Relaxed crystal structures

NaBaP (P4/nmm), relaxed in r2SCAN:
{"group": "P4/nmm", "origin": 2, "cell": {"a": 4.671, "c": 7.823}, "sites": [["Ba", "2c", 0.25, 0.25, 0.3415], ["Na", "2a", 0.75, 0.25, 0], ["P", "2c", 0.25, 0.25, 0.7601]]}

NaCaN (P4/nmm), relaxed in r2SCAN:
{"group": "P4/nmm", "origin": 2, "cell": {"a": 3.726, "c": 6.448}, "sites": [["Ca", "2c", 0.25, 0.25, 0.3645], ["Na", "2a", 0.75, 0.25, 0], ["N", "2c", 0.25, 0.25, 0.7299]]}

NaCaBi (P4/nmm), relaxed in HSE06:
{"group": "P4/nmm", "origin": 2, "cell": {"a": 5.249, "c": 7.972}, "sites": [["Na", "2c", 0.25, 0.25, 0.3761], ["Ca", "2a", 0.75, 0.25, 0], ["Bi", "2c", 0.25, 0.25, 0.7703]]}

NaTlS (P4/nmm), relaxed in HSE06:
{"group": "P4/nmm", "origin": 2, "cell": {"a": 4.75, "c": 6.874}, "sites": [["Tl", "2c", 0.25, 0.25, 0.364], ["Na", "2a", 0.75, 0.25, 0], ["S", "2c", 0.25, 0.25, 0.7743]]}
